Relaxed crystal structures

Mg3MoN4 (Pmn21), relaxed in r2SCAN:
{"group": "Pmn2_1", "cell": {"a": 6.726, "b": 5.816, "c": 5.229}, "sites": [["Mg", "2a", 0, 0.1612, 0], ["Mg", "4b", 0.2476, 0.3309, 0.4993], ["Mo", "2a", 0, 0.8293, 0.4906], ["N", "2a", 0, 0.1351, 0.5969], ["N", "2a", 0, 0.8266, 0.1381], ["N", "4b", 0.2305, 0.6774, 0.5976]]}

NbMo2O6 (P42/mnm), relaxed in r2SCAN:
{"group": "P4_2/mnm", "cell": {"a": 4.885, "c": 8.677}, "sites": [["Nb", "2a", 0, 0, 0], ["Mo", "4e", 0, 0, 0.3487], ["O", "4f", 0.2823, 0.2823, 0], ["O", "8j", 0.2987, 0.2987, 0.3341]]}

TlMoO2(PO4) (Fddd), relaxed in r2SCAN:
{"group": "Fddd", "origin": 2, "cell": {"a": 10.875, "b": 12.561, "c": 15.825}, "sites": [["Tl", "16e", 0.3295, 0.125, 0.125], ["Mo", "16f", 0.125, 0.4064, 0.125], ["P", "16g", 0.125, 0.125, 0.494], ["O", "32h", 0.0335, 0.0668, 0.4338], ["O", "32h", 0.0588, 0.0415, 0.7035], ["O", "32h", 0.0693, 0.3207, 0.1987]]}

MoOF3 (Cmcm), relaxed in r2SCAN:
{"group": "Cmcm", "cell": {"a": 8.445, "b": 5.511, "c": 5.49}, "sites": [["Mo", "4c", 0, 0.2217, 0.25], ["O", "4a", 0, 0, 0], ["F", "4b", 0, 0.5, 0], ["F", "8g", 0.2157, 0.2819, 0.25]]}

MoOF3 (P21/c), relaxed in r2SCAN:
{"group": "P2_1/c", "cell": {"a": 7.555, "b": 4.938, "c": 7.586, "beta": 102.9}, "sites": [["Mo", "4e", 0.2216, 0.2226, 0.8166], ["O", "4e", 0.4133, 0.0681, 0.8134], ["F", "4e", 0.296, 0.559, 0.9214], ["F", "4e", 0.9572, 0.4358, 0.7867], ["F", "4e", 0.1848, 0.3853, 0.5626]]}

MoOF3 (P21/c), relaxed in HSEsol:
{"group": "P2_1/c", "cell": {"a": 7.77, "b": 5.028, "c": 7.61, "beta": 102.99}, "sites": [["Mo", "4e", 0.2133, 0.2229, 0.8127], ["O", "4e", 0.3945, 0.0635, 0.8114], ["F", "4e", 0.2921, 0.5516, 0.9076], ["F", "4e", 0.9631, 0.4438, 0.7802], ["F", "4e", 0.1792, 0.3668, 0.5585]]}

Bi3ScMo2O12 (C2/c), relaxed in r2SCAN:
{"group": "C2/c", "cell": {"a": 17.03, "b": 11.61, "c": 5.316, "beta": 104.54}, "sites": [["Bi", "4e", 0, 0.1621, 0.25], ["Bi", "8f", 0.1542, 0.3823, 0.4339], ["Sc", "4e", 0, 0.5897, 0.25], ["Mo", "8f", 0.1695, 0.1271, 0.9302], ["O", "8f", 0.0487, 0.2945, 0.53], ["O", "8f", 0.0822, 0.4764, 0.0843], ["O", "8f", 0.097, 0.0422, 0.7222], ["O", "8f", 0.1174, 0.2145, 0.1233], ["O", "8f", 0.216, 0.2129, 0.7356], ["O", "8f", 0.2488, 0.0451, 0.1346]]}
